Relaxed structures: P63mc ZnO(11-20) on R-3m CdCN2(11-20)

2 cells of ZnO(11-20) on 2 of CdCN2(11-20), with [0001] along [1-10-1]; the film is strained by +3.5% and −1.3% in the plane and −1.2% along its normal. The learned potential PET-MAD placed the film on the substrate, for up to three pairs of terminations. DFT then relaxed up to 6 Å on each side of the interface, with the rest of the substrate held and the rest of the film rigid, and the same atoms of each slab alone.

The interface (22 C, 22 Cd, 44 N, 56 O and 56 Zn atoms), relaxed in r2SCAN+rVV10:
200
Lattice="5.2726 0 0 0.5382 11.2854 0 0 0 53.76" pbc="T T F"
N 0.442 2.125 6.825
C 1.457 2.818 6.814
N 2.471 3.514 6.824
N 3.347 7.767 6.825
C 4.363 8.461 6.814
N 5.377 9.156 6.824
Cd 2.912 5.641 7.025
Cd 0.545 11.284 7.025
Cd 4.093 2.823 8.444
Cd 1.725 8.466 8.444
C 2.644 0.001 8.628
N 3.726 0.571 8.639
N 4.466 5.076 8.645
C 0.277 5.644 8.628
N 1.359 6.213 8.639
N 2.099 10.719 8.645
N 0.326 2.33 10.316
C 1.452 2.821 10.321
N 2.578 3.315 10.316
N 3.232 7.972 10.316
C 4.358 8.464 10.321
N 5.483 8.958 10.316
Cd 0.002 0.001 10.372
Cd 2.908 5.643 10.372
C 2.636 0 12.087
N 3.77 0.476 12.087
Cd 4.089 2.821 12.087
N 4.407 5.167 12.087
C 0.269 5.643 12.087
N 1.403 6.119 12.087
Cd 1.722 8.464 12.087
N 2.04 10.81 12.087
Cd 0 0 13.853
N 0.319 2.346 13.853
C 1.453 2.821 13.853
N 2.587 3.297 13.853
Cd 2.905 5.643 13.853
N 3.224 7.988 13.853
C 4.358 8.464 13.853
N 5.492 8.94 13.853
C 2.636 0 15.62
N 3.77 0.476 15.62
Cd 4.089 2.821 15.62
N 4.407 5.167 15.62
C 0.269 5.643 15.62
N 1.403 6.119 15.62
Cd 1.722 8.464 15.62
N 2.04 10.81 15.62
Cd 0 0 17.386
N 0.319 2.346 17.386
C 1.453 2.821 17.386
N 2.587 3.297 17.386
Cd 2.905 5.643 17.386
N 3.224 7.988 17.386
C 4.358 8.464 17.386
N 5.492 8.94 17.386
C 2.636 0 19.152
N 3.77 0.476 19.152
Cd 4.089 2.821 19.152
N 4.407 5.167 19.152
C 0.269 5.643 19.152
N 1.403 6.119 19.152
Cd 1.722 8.464 19.152
N 2.04 10.81 19.152
N 0.299 2.334 20.896
C 1.405 2.853 20.9
N 2.524 3.367 20.887
Cd 2.88 5.728 20.937
N 5.462 8.869 20.874
Cd 0.535 11.158 20.862
N 3.159 8.024 21.036
C 4.325 8.448 20.95
N 3.743 0.446 22.47
Cd 3.97 2.78 22.48
C 2.591 0.035 22.56
N 1.984 10.903 22.645
N 4.378 5.125 22.674
C 5.508 5.612 22.749
N 1.37 6.08 22.796
Cd 2.049 8.4 23.037
Cd 5.191 0.203 24.258
Cd 2.792 5.169 24.401
N 3.783 7.937 24.532
C 4.833 8.568 24.54
N 0.626 9.19 24.557
N 4.309 2.361 24.659
C 5.369 3.029 24.788
N 1.09 3.704 24.87
O 1.234 0.935 26.17
Zn 3.134 1.322 26.21
O 1.482 6.705 26.233
O 3.921 5.145 26.266
Zn 3.375 7.079 26.34
O 4.396 10.811 26.321
Zn 0.573 5.048 26.422
Zn 0.993 10.47 26.572
Zn 0.593 2.07 27.7
O 3.886 2.22 27.787
Zn 3.262 4.089 27.795
Zn 0.904 7.685 27.806
Zn 3.681 9.77 27.799
O 1.294 3.918 27.857
O 4.218 7.866 27.879
O 1.728 9.487 27.98
O 1.23 1.158 29.362
Zn 3.22 1.244 29.378
O 4.024 4.969 29.406
O 1.501 6.752 29.441
Zn 3.478 6.861 29.43
O 4.35 10.645 29.445
Zn 0.729 4.93 29.452
Zn 1.048 10.617 29.49
Zn 0.628 2.134 30.982
O 3.918 2.133 30.997
O 1.371 3.96 31.029
Zn 3.35 4.022 31.005
Zn 0.899 7.787 31.003
O 4.194 7.781 31.013
O 1.659 9.609 31.041
Zn 3.637 9.669 31.004
O 1.238 1.17 32.6
Zn 3.221 1.201 32.599
Zn 0.765 4.98 32.599
O 4.054 4.952 32.599
O 1.507 6.813 32.6
Zn 3.49 6.843 32.599
Zn 1.034 10.622 32.599
O 4.323 10.595 32.599
O 3.92 2.131 34.195
Zn 0.63 2.158 34.196
O 1.373 3.991 34.196
Zn 3.355 4.022 34.196
Zn 0.899 7.801 34.196
O 4.189 7.774 34.195
O 1.642 9.634 34.196
Zn 3.624 9.665 34.196
O 1.238 1.17 35.793
Zn 3.221 1.201 35.792
Zn 0.765 4.98 35.792
O 4.054 4.952 35.792
O 1.507 6.813 35.793
Zn 3.49 6.843 35.792
Zn 1.034 10.622 35.792
O 4.323 10.595 35.792
O 3.92 2.131 37.388
Zn 0.63 2.158 37.389
O 1.373 3.991 37.389
Zn 3.355 4.022 37.389
Zn 0.899 7.801 37.389
O 4.189 7.774 37.388
O 1.642 9.634 37.389
Zn 3.624 9.665 37.389
O 1.238 1.17 38.986
Zn 3.221 1.201 38.985
Zn 0.765 4.98 38.985
O 4.054 4.952 38.985
O 1.507 6.813 38.986
Zn 3.49 6.843 38.985
Zn 1.034 10.622 38.985
O 4.323 10.595 38.985
O 3.92 2.131 40.581
Zn 0.63 2.158 40.582
O 1.373 3.991 40.582
Zn 3.355 4.022 40.581
Zn 0.899 7.801 40.582
O 4.189 7.774 40.581
O 1.642 9.634 40.582
Zn 3.624 9.665 40.581
O 1.238 1.17 42.178
Zn 3.221 1.201 42.178
Zn 0.765 4.98 42.178
O 4.054 4.952 42.178
O 1.507 6.813 42.178
Zn 3.49 6.843 42.178
Zn 1.034 10.622 42.178
O 4.323 10.595 42.178
Zn 0.622 2.175 43.747
Zn 3.341 4.007 43.743
Zn 0.892 7.818 43.747
Zn 3.61 9.649 43.743
O 3.912 2.12 43.775
O 1.359 4.008 43.783
O 4.181 7.763 43.775
O 1.628 9.651 43.783
O 1.249 1.194 45.361
Zn 3.226 1.165 45.414
O 4.048 4.929 45.362
Zn 0.753 5.029 45.411
O 1.518 6.836 45.361
Zn 3.495 6.808 45.414
O 4.317 10.572 45.362
Zn 1.022 10.671 45.411
Zn 0.512 2.392 46.708
Zn 3.194 3.801 46.694
Zn 0.781 8.034 46.708
Zn 3.464 9.443 46.694
O 3.961 2.109 46.936
O 4.23 7.752 46.936
O 1.37 4.032 46.953
O 1.639 9.674 46.953

The strained slab of P63mc ZnO(11-20) alone (56 O and 56 Zn atoms), relaxed in r2SCAN+rVV10:
112
Lattice="5.2726 0 0 0.5382 11.2854 0 0 0 34.56" pbc="T T F"
O 1.232 1.211 6.921
O 4.091 4.931 6.936
O 1.501 6.853 6.92
O 4.361 10.575 6.937
Zn 3.056 0.981 7.179
Zn 0.643 5.213 7.167
Zn 3.325 6.622 7.18
Zn 0.912 10.856 7.167
O 3.909 2.109 8.512
Zn 0.614 2.208 8.461
O 1.38 4.014 8.514
Zn 3.356 3.988 8.458
O 4.178 7.751 8.512
Zn 0.883 7.85 8.461
Zn 3.625 9.631 8.458
O 1.649 9.657 8.514
O 1.219 1.187 10.089
Zn 3.201 1.188 10.132
O 4.043 4.944 10.096
Zn 0.753 4.996 10.129
O 1.489 6.83 10.09
Zn 3.47 6.83 10.132
Zn 1.022 10.638 10.129
O 4.312 10.587 10.096
O 3.911 2.135 11.7
Zn 0.621 2.16 11.691
O 1.365 3.99 11.7
Zn 3.348 4.022 11.689
Zn 0.89 7.803 11.691
O 4.18 7.777 11.701
O 1.635 9.633 11.7
Zn 3.617 9.665 11.689
O 1.226 1.171 13.287
Zn 3.208 1.201 13.286
Zn 0.753 4.98 13.286
O 4.042 4.953 13.286
O 1.495 6.813 13.287
Zn 3.478 6.844 13.286
Zn 1.022 10.623 13.286
O 4.311 10.595 13.286
O 3.907 2.131 14.882
Zn 0.618 2.159 14.883
O 1.36 3.992 14.883
Zn 3.343 4.023 14.883
Zn 0.887 7.802 14.883
O 4.176 7.774 14.882
O 1.63 9.635 14.883
Zn 3.612 9.665 14.883
O 1.226 1.171 16.48
Zn 3.208 1.201 16.479
Zn 0.753 4.98 16.479
O 4.042 4.953 16.479
O 1.495 6.813 16.48
Zn 3.478 6.844 16.479
Zn 1.022 10.623 16.479
O 4.311 10.595 16.479
O 3.907 2.131 18.075
Zn 0.618 2.159 18.076
O 1.36 3.992 18.076
Zn 3.343 4.023 18.076
Zn 0.887 7.802 18.076
O 4.176 7.774 18.075
O 1.63 9.635 18.076
Zn 3.612 9.665 18.076
O 1.226 1.171 19.672
Zn 3.208 1.201 19.672
Zn 0.753 4.98 19.672
O 4.042 4.953 19.672
O 1.495 6.813 19.672
Zn 3.478 6.844 19.672
Zn 1.022 10.623 19.672
O 4.311 10.595 19.672
O 3.907 2.131 21.268
Zn 0.618 2.159 21.269
O 1.36 3.992 21.269
Zn 3.343 4.023 21.268
Zn 0.887 7.802 21.269
O 4.176 7.774 21.268
O 1.63 9.635 21.269
Zn 3.612 9.665 21.268
O 1.226 1.171 22.866
Zn 3.208 1.201 22.865
Zn 0.753 4.98 22.865
O 4.042 4.953 22.865
O 1.495 6.813 22.866
Zn 3.478 6.844 22.865
Zn 1.022 10.623 22.865
O 4.311 10.595 22.865
Zn 0.61 2.176 24.434
Zn 3.329 4.007 24.43
Zn 0.879 7.819 24.434
Zn 3.598 9.65 24.43
O 3.9 2.121 24.462
O 1.347 4.009 24.47
O 4.169 7.764 24.462
O 1.616 9.652 24.47
O 1.237 1.194 26.048
O 4.036 4.93 26.049
O 1.506 6.837 26.048
O 4.305 10.573 26.049
Zn 3.214 1.166 26.101
Zn 0.741 5.029 26.098
Zn 3.483 6.809 26.101
Zn 1.01 10.672 26.098
Zn 0.499 2.393 27.395
Zn 3.182 3.801 27.381
Zn 0.768 8.035 27.395
Zn 3.451 9.444 27.381
O 3.948 2.11 27.623
O 1.358 4.032 27.64
O 4.217 7.753 27.623
O 1.627 9.675 27.64
